Relaxed structures from a DFT study of AlH(CH3)2Cl adsorbed on Al-terminated RuAl(100)

They can include metastable forms and reference structures, such as a clean host or a free molecule. Learned potentials proposed many of the starting structures, and made any amorphous part.

A slab (Al49C2ClH7Ru36), relaxed in rev-vdW-DF2 with the first 48 atoms held:
95
Lattice="10.7907 0 0 -4.1503 9.9606 0 0 0 27.5" pbc="T T F"
Al 0 0 6
Al 4.15 0.83 6
Al 8.3 1.66 6
Al 1.66 2.49 6
Al 5.81 3.32 6
Al -0.83 4.15 6
Al 3.32 4.98 6
Al 7.471 5.81 6
Al 0.83 6.64 6
Al 4.98 7.471 6
Al -1.66 8.3 6
Al 2.49 9.131 6
Ru 2.075 0.415 7.496
Ru 6.225 1.245 7.496
Ru -0.415 2.075 7.496
Ru 3.735 2.905 7.496
Ru 7.886 3.735 7.496
Ru 1.245 4.565 7.496
Ru 5.395 5.395 7.496
Ru -1.245 6.225 7.496
Ru 2.905 7.056 7.496
Ru 7.055 7.886 7.496
Ru 0.415 8.716 7.496
Ru 4.565 9.546 7.496
Al 0 0 8.993
Al 4.15 0.83 8.993
Al 8.3 1.66 8.993
Al 1.66 2.49 8.993
Al 5.81 3.32 8.993
Al -0.83 4.15 8.993
Al 3.32 4.98 8.993
Al 7.471 5.81 8.993
Al 0.83 6.64 8.993
Al 4.98 7.471 8.993
Al -1.66 8.3 8.993
Al 2.49 9.131 8.993
Ru 2.075 0.415 10.489
Ru 6.225 1.245 10.489
Ru -0.415 2.075 10.489
Ru 3.735 2.905 10.489
Ru 7.886 3.735 10.489
Ru 1.245 4.565 10.489
Ru 5.395 5.395 10.489
Ru -1.245 6.225 10.489
Ru 2.905 7.056 10.489
Ru 7.055 7.886 10.489
Ru 0.415 8.716 10.489
Ru 4.565 9.546 10.489
Al 0.03 0.006 12.005
Al 4.12 0.822 12.006
Al 8.302 1.655 11.968
Al 1.667 2.453 12.007
Al 5.803 3.311 11.964
Al -0.831 4.137 11.957
Al 3.324 4.972 11.959
Al 7.467 5.819 11.958
Al 0.831 6.655 11.956
Al 4.988 7.479 11.965
Al -1.667 8.338 12.007
Al 2.487 9.135 11.97
Ru 6.222 1.245 13.532
Ru -0.408 2.07 13.526
Ru 3.728 2.892 13.525
Ru 7.878 3.736 13.504
Ru 1.245 4.579 13.481
Ru 5.396 5.395 13.493
Ru -1.246 6.218 13.48
Ru 2.913 7.053 13.508
Ru 7.064 7.895 13.531
Ru 0.406 8.721 13.53
Ru 4.566 9.545 13.528
Ru 2.076 0.409 13.812
Al 8.308 1.671 14.779
Al 5.797 3.33 14.777
Al -0.832 4.157 14.763
Al 3.324 4.972 14.77
Al 7.47 5.814 14.766
Al 0.829 6.639 14.76
Al 4.995 7.461 14.781
Al 2.482 9.117 14.783
Al 4.224 0.842 14.917
Al 1.629 2.631 14.903
Al -1.634 8.179 14.93
Al 6.565 9.944 14.905
Al 2.038 0.607 16.507
H 1.69 2.373 16.586
Cl -1.599 8.047 17.209
H 4.751 0.338 17.261
H 6.32 9.264 17.286
C 0.245 0.243 17.426
C 3.854 0.969 17.399
H -0.453 1.092 17.461
H 4.152 2.026 17.46
H 0.658 0.127 18.448
H 3.512 0.674 18.411

A slab (Al49C2ClH7Ru36), relaxed in rev-vdW-DF2 with the first 48 atoms held:
95
Lattice="10.7907 0 0 -4.1503 9.9606 0 0 0 27.5" pbc="T T F"
Al 0 0 6
Al 4.15 0.83 6
Al 8.3 1.66 6
Al 1.66 2.49 6
Al 5.81 3.32 6
Al -0.83 4.15 6
Al 3.32 4.98 6
Al 7.471 5.81 6
Al 0.83 6.64 6
Al 4.98 7.471 6
Al -1.66 8.3 6
Al 2.49 9.131 6
Ru 2.075 0.415 7.496
Ru 6.225 1.245 7.496
Ru -0.415 2.075 7.496
Ru 3.735 2.905 7.496
Ru 7.886 3.735 7.496
Ru 1.245 4.565 7.496
Ru 5.395 5.395 7.496
Ru -1.245 6.225 7.496
Ru 2.905 7.056 7.496
Ru 7.055 7.886 7.496
Ru 0.415 8.716 7.496
Ru 4.565 9.546 7.496
Al 0 0 8.993
Al 4.15 0.83 8.993
Al 8.3 1.66 8.993
Al 1.66 2.49 8.993
Al 5.81 3.32 8.993
Al -0.83 4.15 8.993
Al 3.32 4.98 8.993
Al 7.471 5.81 8.993
Al 0.83 6.64 8.993
Al 4.98 7.471 8.993
Al -1.66 8.3 8.993
Al 2.49 9.131 8.993
Ru 2.075 0.415 10.489
Ru 6.225 1.245 10.489
Ru -0.415 2.075 10.489
Ru 3.735 2.905 10.489
Ru 7.886 3.735 10.489
Ru 1.245 4.565 10.489
Ru 5.395 5.395 10.489
Ru -1.245 6.225 10.489
Ru 2.905 7.056 10.489
Ru 7.055 7.886 10.489
Ru 0.415 8.716 10.489
Ru 4.565 9.546 10.489
Al 0 0.001 11.974
Al 4.149 0.831 11.965
Al 8.303 1.67 11.974
Al 1.658 2.49 11.971
Al 5.818 3.325 11.973
Al -0.83 4.151 11.986
Al 3.321 4.98 11.972
Al 7.472 5.81 11.986
Al 0.82 6.634 11.972
Al 4.983 7.471 11.97
Al -1.662 8.29 11.973
Al 2.491 9.13 11.965
Ru 2.079 0.411 13.524
Ru 6.223 1.243 13.519
Ru -0.414 2.085 13.543
Ru 3.74 2.903 13.523
Ru 7.897 3.753 13.545
Ru 1.239 4.56 13.536
Ru 5.403 5.399 13.531
Ru 2.902 7.057 13.52
Ru 7.055 7.877 13.536
Ru 0.416 8.718 13.518
Ru 4.561 9.55 13.525
Ru -1.259 6.207 13.551
Al 4.151 0.828 14.798
Al 8.296 1.676 14.786
Al 1.664 2.489 14.793
Al 5.826 3.327 14.788
Al 3.322 4.98 14.787
Al 0.819 6.637 14.779
Al 4.981 7.47 14.793
Al -1.659 8.285 14.788
Al 2.487 9.13 14.796
Al -4.15 9.959 14.788
Al -0.83 4.155 14.924
Al 7.466 5.811 14.93
H 7.413 5.772 16.66
Cl -0.838 4.163 17.346
H -0.735 7.674 17.464
Al 8.4 5.734 18.034
C -1.487 7.47 18.246
H -2.213 8.302 18.233
H 6.895 3.924 19.09
H -0.957 7.525 19.211
C 7.326 4.878 19.433
H 6.49 5.524 19.746
H 7.925 4.663 20.332

A slab (Al49C2ClH7Ru36), relaxed in rev-vdW-DF2 with the first 48 atoms held:
95
Lattice="10.7907 0 0 -4.1503 9.9606 0 0 0 27.5" pbc="T T F"
Al 0 0 6
Al 4.15 0.83 6
Al 8.3 1.66 6
Al 1.66 2.49 6
Al 5.81 3.32 6
Al -0.83 4.15 6
Al 3.32 4.98 6
Al 7.471 5.81 6
Al 0.83 6.64 6
Al 4.98 7.471 6
Al -1.66 8.3 6
Al 2.49 9.131 6
Ru 2.075 0.415 7.496
Ru 6.225 1.245 7.496
Ru -0.415 2.075 7.496
Ru 3.735 2.905 7.496
Ru 7.886 3.735 7.496
Ru 1.245 4.565 7.496
Ru 5.395 5.395 7.496
Ru -1.245 6.225 7.496
Ru 2.905 7.056 7.496
Ru 7.055 7.886 7.496
Ru 0.415 8.716 7.496
Ru 4.565 9.546 7.496
Al 0 0 8.993
Al 4.15 0.83 8.993
Al 8.3 1.66 8.993
Al 1.66 2.49 8.993
Al 5.81 3.32 8.993
Al -0.83 4.15 8.993
Al 3.32 4.98 8.993
Al 7.471 5.81 8.993
Al 0.83 6.64 8.993
Al 4.98 7.471 8.993
Al -1.66 8.3 8.993
Al 2.49 9.131 8.993
Ru 2.075 0.415 10.489
Ru 6.225 1.245 10.489
Ru -0.415 2.075 10.489
Ru 3.735 2.905 10.489
Ru 7.886 3.735 10.489
Ru 1.245 4.565 10.489
Ru 5.395 5.395 10.489
Ru -1.245 6.225 10.489
Ru 2.905 7.056 10.489
Ru 7.055 7.886 10.489
Ru 0.415 8.716 10.489
Ru 4.565 9.546 10.489
Al 0.003 0.004 11.985
Al 4.142 0.828 11.973
Al 8.307 1.663 11.974
Al 1.658 2.486 11.985
Al 5.806 3.318 11.969
Al -0.828 4.144 11.975
Al 3.317 4.977 11.97
Al 7.471 5.817 11.97
Al 0.829 6.633 11.971
Al 4.983 7.474 11.969
Al -1.661 8.307 11.974
Al 2.495 9.133 11.969
Ru 6.226 1.246 13.524
Ru -0.401 2.066 13.545
Ru 3.723 2.904 13.532
Ru 7.877 3.741 13.527
Ru 1.248 4.551 13.54
Ru 5.395 5.396 13.519
Ru -1.245 6.225 13.528
Ru 2.906 7.055 13.519
Ru 7.054 7.899 13.533
Ru 0.423 8.71 13.525
Ru 4.577 9.549 13.528
Ru 2.058 0.424 13.552
Al 4.141 0.827 14.78
Al 8.314 1.663 14.788
Al 5.795 3.317 14.793
Al -0.831 4.137 14.787
Al 3.321 4.98 14.792
Al 7.467 5.826 14.792
Al 0.833 6.629 14.794
Al 4.982 7.475 14.791
Al -1.661 8.313 14.789
Al 2.504 9.133 14.791
Al 10.788 0.001 14.929
Al 1.659 2.483 14.924
H 10.719 0.009 16.658
Cl 1.654 2.476 17.346
H -1.054 9.245 17.47
Al 0.819 0.432 18.034
H -2.18 8.089 18.222
C -1.831 9.136 18.247
H 9.523 1.534 19.074
H -1.327 9.28 19.217
C 10.281 0.814 19.424
H 5.599 9.86 19.732
H -0.045 1.24 20.327
